Relaxed surfaces of TlIn7P8 (P-42m)

Miller indices refer to the conventional cell with roughly a = 5.9 Å, c = 11.8 Å. A slab's termination, or an adsorbate's site, needn't be the most stable one. Unless it was free, the lattice is the bulk crystal's, which may come from another functional.

A (110) slab (14 In, 16 P and 2 Tl atoms), relaxed in r2SCAN+rVV10 with the first 16 atoms held:
32
Lattice="8.347 0 0 0 11.7967 0 0 0 20.6908" pbc="T T F"
P 0 1.503 9.317
P 4.173 1.503 9.256
In 2.087 2.964 9.287
In 6.26 2.964 9.287
P 0 7.365 9.284
P 4.173 7.365 9.289
In 2.087 8.832 9.287
In 6.26 8.832 9.287
In 0 0 11.373
Tl 4.173 0 11.373
P 2.089 4.432 11.373
P 6.258 4.432 11.373
In 0 5.898 11.373
In 4.173 5.898 11.373
P 2.056 10.294 11.373
P 6.291 10.294 11.373
P 2.087 4.209 7.027
P 6.26 4.209 7.027
P 2.127 10.067 7.024
P 6.219 10.067 7.024
In 0 5.455 7.642
In 4.173 5.456 7.644
Tl 0 11.348 7.623
In 4.173 11.358 7.661
In 2.086 2.522 13.021
In 6.261 2.522 13.021
In 2.081 8.389 13.019
In 6.266 8.389 13.019
P 0 1.262 13.624
P 0 7.132 13.636
P 4.173 7.15 13.629
P 4.173 1.291 13.678

A (110) slab (14 In, 16 P and 2 Tl atoms), relaxed in r2SCAN+rVV10 with the first 16 atoms held:
32
Lattice="8.347 0 0 0 11.7967 0 0 0 20.6908" pbc="T T F"
P 0 1.262 5.817
P 4.173 1.291 5.762
P 0 7.132 5.805
P 4.173 7.15 5.811
In 2.086 2.522 6.42
In 6.261 2.522 6.42
In 2.081 8.389 6.421
In 6.266 8.389 6.421
In 0 0 8.067
Tl 4.173 0 8.067
P 2.089 4.432 8.067
P 6.258 4.432 8.067
In 0 5.898 8.067
In 4.173 5.898 8.067
P 2.056 10.294 8.067
P 6.291 10.294 8.067
P 0 1.526 10.134
P 4.173 1.536 10.205
P 0 7.397 10.16
P 4.173 7.393 10.156
In 2.089 8.88 10.247
In 6.258 8.88 10.247
In 2.08 3.013 10.254
In 6.267 3.013 10.254
In 0 5.52 11.831
In 4.173 5.514 11.826
In 4.173 11.412 11.815
Tl 0 11.406 11.852
P 2.085 4.28 12.482
P 6.262 4.28 12.482
P 2.126 10.127 12.484
P 6.221 10.127 12.484

A (110) slab with O added as an adsorbate (14 In, 1 O, 16 P and 2 Tl atoms), relaxed in r2SCAN+rVV10 with the first 16 atoms held:
33
Lattice="8.347 0 0 0 11.7967 0 0 0 20.6908" pbc="T T F"
P 2.087 4.209 5.777
P 6.26 4.209 5.777
P 2.127 10.067 5.774
P 6.219 10.067 5.774
In 0 5.455 6.392
In 4.173 5.456 6.394
Tl 0 11.348 6.373
In 4.173 11.358 6.411
P 4.173 1.503 8.006
In 2.087 2.964 8.037
In 6.26 2.964 8.037
P 0 7.365 8.034
P 4.173 7.365 8.039
In 2.087 8.832 8.037
In 6.26 8.832 8.037
P 0 1.503 8.067
P 2.088 4.446 10.139
P 6.256 4.445 10.14
P 2.081 10.336 10.129
P 6.263 10.336 10.128
In 8.345 0.021 10.205
In 4.173 5.956 10.241
In 8.346 5.955 10.217
Tl 4.172 0.148 10.283
In 2.082 8.467 11.806
In 6.264 8.468 11.806
In 1.938 2.638 11.876
In 6.398 2.639 11.88
P 8.346 7.205 12.448
P 8.343 1.214 12.506
P 4.173 7.225 12.454
P 4.167 1.58 12.559
O 4.164 0.603 13.7

A (110) slab with O added as an adsorbate (14 In, 1 O, 16 P and 2 Tl atoms), relaxed in r2SCAN+rVV10 with the first 16 atoms held:
33
Lattice="8.347 0 0 0 11.7967 0 0 0 20.6908" pbc="T T F"
P 0 1.262 5.817
P 4.173 1.291 5.762
P 0 7.132 5.805
P 4.173 7.15 5.811
In 2.086 2.522 6.42
In 6.261 2.522 6.42
In 2.081 8.389 6.421
In 6.266 8.389 6.421
In 0 0 8.067
Tl 4.173 0 8.067
P 2.089 4.432 8.067
P 6.258 4.432 8.067
In 0 5.898 8.067
In 4.173 5.898 8.067
P 2.056 10.294 8.067
P 6.291 10.294 8.067
P 4.177 1.532 10.209
P 8.342 1.498 10.154
P 4.176 7.388 10.16
P 8.327 7.385 10.17
In 2.075 8.838 10.17
In 2.066 3.008 10.262
In 6.275 3.023 10.256
In 6.252 8.898 10.265
In 0.003 5.526 11.865
In 4.162 5.527 11.855
In 4.336 11.499 11.914
Tl 8.327 11.434 11.975
P 2.208 10.171 12.383
P 2.083 4.267 12.488
P 6.257 4.283 12.489
P 6.249 10.057 12.567
O 2.238 9.173 13.512

A (110) slab with O added as an adsorbate (14 In, 1 O, 16 P and 2 Tl atoms), relaxed in r2SCAN+rVV10 with the first 16 atoms held:
33
Lattice="8.347 0 0 0 11.7967 0 0 0 20.6908" pbc="T T F"
P 0 1.262 5.817
P 4.173 1.291 5.762
P 0 7.132 5.805
P 4.173 7.15 5.811
In 2.086 2.522 6.42
In 6.261 2.522 6.42
In 2.081 8.389 6.421
In 6.266 8.389 6.421
In 0 0 8.067
Tl 4.173 0 8.067
P 2.089 4.432 8.067
P 6.258 4.432 8.067
In 0 5.898 8.067
In 4.173 5.898 8.067
P 2.056 10.294 8.067
P 6.291 10.294 8.067
P -0.001 7.347 10.14
P 8.344 1.514 10.16
P 4.176 1.618 10.192
In 2.066 3.05 10.247
In 6.281 3.055 10.245
P 4.172 7.37 10.163
In 2.068 8.829 10.21
In 6.276 8.827 10.209
O 4.183 0.966 11.642
In 4.173 5.49 11.848
In -0.001 5.519 11.859
Tl 8.34 11.411 11.877
In 4.171 10.802 12.274
P 2.076 4.273 12.503
P 6.27 4.272 12.504
P 1.928 9.832 12.565
P 6.412 9.825 12.568

A (110) slab with O added as an adsorbate (14 In, 1 O, 16 P and 2 Tl atoms), relaxed in r2SCAN+rVV10 with the first 16 atoms held:
33
Lattice="8.347 0 0 0 11.7967 0 0 0 20.6908" pbc="T T F"
P 0 1.262 5.817
P 4.173 1.291 5.762
P 0 7.132 5.805
P 4.173 7.15 5.811
In 2.086 2.522 6.42
In 6.261 2.522 6.42
In 2.081 8.389 6.421
In 6.266 8.389 6.421
In 0 0 8.067
Tl 4.173 0 8.067
P 2.089 4.432 8.067
P 6.258 4.432 8.067
In 0 5.898 8.067
In 4.173 5.898 8.067
P 2.056 10.294 8.067
P 6.291 10.294 8.067
P 4.172 7.339 10.14
P 4.169 1.534 10.225
P 0.003 1.559 10.165
In 2.074 3.04 10.238
In 6.272 3.032 10.24
P 8.344 7.374 10.174
In 2.11 8.823 10.199
In 6.232 8.824 10.199
O 0.032 0.94 11.614
In 4.163 11.438 11.842
In 4.173 5.497 11.85
In 8.345 5.486 11.85
Tl 8.344 10.66 12.369
P 2.09 4.263 12.497
P 6.254 4.262 12.497
P 6.002 9.846 12.548
P 2.336 9.836 12.553

A (110) slab (14 In, 16 P and 2 Tl atoms), relaxed in r2SCAN+rVV10 with the first 16 atoms held:
32
Lattice="8.347 0 0 0 11.7967 0 0 0 20.6908" pbc="T T F"
P 2.087 4.209 5.777
P 6.26 4.209 5.777
P 2.127 10.067 5.774
P 6.219 10.067 5.774
In 0 5.455 6.392
In 4.173 5.456 6.394
Tl 0 11.348 6.373
In 4.173 11.358 6.411
P 4.173 1.503 8.006
In 2.087 2.964 8.037
In 6.26 2.964 8.037
P 0 7.365 8.034
P 4.173 7.365 8.039
In 2.087 8.832 8.037
In 6.26 8.832 8.037
P 0 1.503 8.067
P 2.093 4.455 10.133
P 6.257 4.455 10.133
P 2.056 10.327 10.129
P 6.289 10.327 10.129
Tl 4.172 0.06 10.248
In 8.346 0.055 10.224
In 0.002 5.937 10.214
In 4.175 5.946 10.224
In 2.08 2.583 11.813
In 6.262 2.584 11.813
In 2.085 8.448 11.796
In 6.272 8.448 11.795
P 8.345 1.325 12.448
P 0.004 7.196 12.445
P 4.178 7.22 12.447
P 4.171 1.37 12.518

A (110) slab with S added as an adsorbate (14 In, 16 P, 1 S and 2 Tl atoms), relaxed in r2SCAN+rVV10 with the first 16 atoms held:
33
Lattice="8.347 0 0 0 11.7967 0 0 0 20.6908" pbc="T T F"
P 0 1.262 5.817
P 4.173 1.291 5.762
P 0 7.132 5.805
P 4.173 7.15 5.811
In 2.086 2.522 6.42
In 6.261 2.522 6.42
In 2.081 8.389 6.421
In 6.266 8.389 6.421
In 0 0 8.067
Tl 4.173 0 8.067
P 2.089 4.432 8.067
P 6.258 4.432 8.067
In 0 5.898 8.067
In 4.173 5.898 8.067
P 2.056 10.294 8.067
P 6.291 10.294 8.067
P 4.174 1.734 10.044
P 4.174 7.334 10.144
In 1.92 2.983 10.224
In 6.428 2.982 10.226
P 0 7.428 10.185
In 2.132 8.869 10.231
In 6.216 8.87 10.233
P 0.001 1.285 10.308
In 4.174 11.705 11.635
In 4.175 5.476 11.832
In 8.346 5.538 11.843
P 6.285 4.248 12.468
P 2.063 4.252 12.466
P 2.456 10.091 12.505
P 5.893 10.094 12.504
Tl 0.006 0.447 13.152
S 4.176 9.066 13.339

A (110) slab with S added as an adsorbate (14 In, 16 P, 1 S and 2 Tl atoms), relaxed in r2SCAN+rVV10 with the first 16 atoms held:
33
Lattice="8.347 0 0 0 11.7967 0 0 0 20.6908" pbc="T T F"
P 0 1.262 5.817
P 4.173 1.291 5.762
P 0 7.132 5.805
P 4.173 7.15 5.811
In 2.086 2.522 6.42
In 6.261 2.522 6.42
In 2.081 8.389 6.421
In 6.266 8.389 6.421
In 0 0 8.067
Tl 4.173 0 8.067
P 2.089 4.432 8.067
P 6.258 4.432 8.067
In 0 5.898 8.067
In 4.173 5.898 8.067
P 2.056 10.294 8.067
P 6.291 10.294 8.067
P 4.169 7.386 10.14
In 6.269 8.807 10.127
P 0.008 1.509 10.165
P 4.167 1.518 10.237
P 0.02 7.385 10.158
In 6.27 3.02 10.283
In 2.081 3.059 10.299
In 2.096 8.885 10.253
In 4.221 5.618 11.927
In 8.312 5.597 11.927
Tl 0.074 11.414 11.943
In 4.041 11.435 11.903
P 6.183 10.1 12.319
P 6.263 4.275 12.506
P 2.095 4.367 12.51
P 2.116 10.007 12.579
S 6.135 8.532 13.572

A (110) slab with S added as an adsorbate (14 In, 16 P, 1 S and 2 Tl atoms), relaxed in r2SCAN+rVV10 with the first 16 atoms held:
33
Lattice="8.347 0 0 0 11.7967 0 0 0 20.6908" pbc="T T F"
P 2.087 4.209 5.777
P 6.26 4.209 5.777
P 2.127 10.067 5.774
P 6.219 10.067 5.774
In 0 5.455 6.392
In 4.173 5.456 6.394
Tl 0 11.348 6.373
In 4.173 11.358 6.411
P 4.173 1.503 8.006
In 2.087 2.964 8.037
In 6.26 2.964 8.037
P 0 7.365 8.034
P 4.173 7.365 8.039
In 2.087 8.832 8.037
In 6.26 8.832 8.037
P 0 1.503 8.067
P 2.099 4.45 10.111
P 6.246 4.448 10.114
In 8.346 5.864 10.087
In 4.173 5.938 10.211
P 2.067 10.309 10.17
P 6.283 10.307 10.172
In 0 0.067 10.263
Tl 4.174 0.143 10.334
In 2.016 2.73 11.943
In 6.32 2.721 11.941
In 2.185 8.439 11.854
In 6.169 8.434 11.856
P 0.005 7.152 12.288
P 8.344 1.332 12.48
P 4.174 7.088 12.529
P 4.167 1.512 12.573
S 0.016 5.485 13.451

A (110) slab with S added as an adsorbate (14 In, 16 P, 1 S and 2 Tl atoms), relaxed in r2SCAN+rVV10 with the first 16 atoms held:
33
Lattice="8.347 0 0 0 11.7967 0 0 0 20.6908" pbc="T T F"
P 0 1.262 5.817
P 4.173 1.291 5.762
P 0 7.132 5.805
P 4.173 7.15 5.811
In 2.086 2.522 6.42
In 6.261 2.522 6.42
In 2.081 8.389 6.421
In 6.266 8.389 6.421
In 0 0 8.067
Tl 4.173 0 8.067
P 2.089 4.432 8.067
P 6.258 4.432 8.067
In 0 5.898 8.067
In 4.173 5.898 8.067
P 2.056 10.294 8.067
P 6.291 10.294 8.067
P 8.323 1.515 10.127
P 8.338 7.435 10.1
P 4.193 1.586 10.209
In 2.04 2.991 10.234
P 4.16 7.324 10.201
In 2.114 8.887 10.245
In 6.305 3.096 10.274
In 6.222 8.875 10.28
In 3.952 5.383 11.805
In 4.166 11.453 11.806
Tl 8.327 11.399 11.851
In 0.136 5.826 11.989
P 1.875 4.175 12.511
P 2.125 10.141 12.471
P 6.194 10.142 12.499
P 5.863 4.004 12.667
S 6.555 5.9 13.461

A (110) slab (14 In, 16 P and 2 Tl atoms), relaxed in r2SCAN+rVV10 with the first 16 atoms held:
32
Lattice="8.347 0 0 0 11.7967 0 0 0 20.6908" pbc="T T F"
P 0 1.262 5.817
P 4.173 1.291 5.762
P 0 7.132 5.805
P 4.173 7.15 5.811
In 2.086 2.522 6.42
In 6.261 2.522 6.42
In 2.081 8.389 6.421
In 6.266 8.389 6.421
In 0 0 8.067
Tl 4.173 0 8.067
P 2.089 4.432 8.067
P 6.258 4.432 8.067
In 0 5.898 8.067
In 4.173 5.898 8.067
P 2.056 10.294 8.067
P 6.291 10.294 8.067
P 4.174 1.748 10.055
P 4.174 7.294 10.119
In 1.924 3.01 10.234
In 6.423 3.01 10.234
P 0 7.482 10.204
P 0 1.343 10.258
In 2.181 8.876 10.252
In 6.166 8.875 10.252
In 4.173 0.013 11.718
In 4.174 5.437 11.809
In 0 5.57 11.841
Tl -0.001 11.177 12.355
P 2.054 4.266 12.473
P 6.293 4.266 12.473
P 2.986 9.804 12.547
P 5.358 9.803 12.547

A (110) slab (14 In, 16 P and 2 Tl atoms), relaxed in HSE06+D4 with the first 16 atoms held:
32
Lattice="8.347 0 0 0 11.7967 0 0 0 20.6908" pbc="T T F"
P 0 1.262 5.817
P 4.173 1.291 5.762
P 0 7.132 5.805
P 4.173 7.15 5.811
In 2.086 2.522 6.42
In 6.261 2.522 6.42
In 2.081 8.389 6.421
In 6.266 8.389 6.421
In 0 0 8.067
Tl 4.173 0 8.067
P 2.089 4.432 8.067
P 6.258 4.432 8.067
In 0 5.898 8.067
In 4.173 5.898 8.067
P 2.056 10.294 8.067
P 6.291 10.294 8.067
P 0 1.528 10.116
P 0 7.402 10.138
P 4.173 7.4 10.133
P 4.173 1.538 10.173
In 2.08 3.004 10.227
In 6.267 3.004 10.227
In 2.089 8.872 10.222
In 6.258 8.872 10.222
In 0 5.521 11.787
In 4.173 5.517 11.783
Tl 0 11.405 11.803
In 4.173 11.417 11.773
P 2.085 4.289 12.431
P 6.262 4.289 12.431
P 2.121 10.144 12.433
P 6.226 10.144 12.433

A (110) slab with S added as an adsorbate (14 In, 16 P, 1 S and 2 Tl atoms), relaxed in HSE06+D4 with the first 16 atoms held:
33
Lattice="8.347 0 0 0 11.7967 0 0 0 20.6908" pbc="T T F"
P 0 1.262 5.817
P 4.173 1.291 5.762
P 0 7.132 5.805
P 4.173 7.15 5.811
In 2.086 2.522 6.42
In 6.261 2.522 6.42
In 2.081 8.389 6.421
In 6.266 8.389 6.421
In 0 0 8.067
Tl 4.173 0 8.067
P 2.089 4.432 8.067
P 6.258 4.432 8.067
In 0 5.898 8.067
In 4.173 5.898 8.067
P 2.056 10.294 8.067
P 6.291 10.294 8.067
P 4.173 1.719 10.031
P 4.174 7.334 10.124
In 1.928 2.976 10.194
In 6.419 2.976 10.194
P 0 7.426 10.162
In 2.13 8.853 10.202
In 6.217 8.853 10.202
P 0 1.312 10.269
In 4.174 11.667 11.586
In 0 5.532 11.798
In 4.173 5.476 11.796
P 2.063 4.254 12.418
P 6.284 4.254 12.419
P 2.466 10.064 12.456
P 5.881 10.064 12.457
Tl 0.002 0.568 13.156
S 4.174 9.035 13.284
